Relaxed point defects in Al19Co8Li9 (P-31m)

Each is one defect in a periodic cell, named by the atoms that it adds and removes. Nearby atoms may have rearranged, and its site needn't be the most stable one. Unless it was free, the lattice is the bulk crystal's, which may come from another functional.

One interstitial H atom (Al19Co8HLi9), relaxed in r2SCAN with the lattice free:
37
Lattice="3.6169 6.1883 0.0255 3.6169 -6.1883 0.0255 -0.0724 0 -10.1999" pbc="T T T"
Al 3.544 6.168 -10.17
Al 4.487 -0.021 -9.426
Al 4.811 -3.998 -9.248
Al 4.811 3.957 -9.248
Li 2.26 -0.021 -8.513
Li 5.99 -1.949 -8.435
Li 5.99 1.908 -8.435
H 5.677 -0.021 -8.064
Al 3.525 -2.099 -7.631
Al 3.525 2.058 -7.631
Al 0.108 -0.021 -7.403
Co 4.797 -0.021 -6.805
Co 1.162 2.063 -6.776
Co 4.778 4.084 -6.751
Al 2.382 -4.137 -5.893
Al 2.408 -0.021 -5.917
Al 2.382 4.096 -5.893
Li 3.589 -2.083 -5.084
Li -0.022 -0.021 -5.052
Li 3.589 2.042 -5.084
Al 4.783 -0.021 -4.253
Al 1.187 2.057 -4.245
Al 4.804 4.09 -4.22
Co 2.39 -0.021 -3.401
Co 2.381 4.116 -3.372
Co 5.998 2.031 -3.347
Al 3.604 6.168 -2.666
Al 3.58 -2.09 -2.542
Al 3.58 2.048 -2.542
Li 4.74 -4.207 -1.658
Li 4.878 -0.021 -1.738
Li 4.74 4.166 -1.658
Al 5.911 -2.195 -0.854
Al 2.512 -0.021 -0.936
Al 5.911 2.154 -0.854
Co 3.572 -2.089 0.014
Co 3.572 2.048 0.014
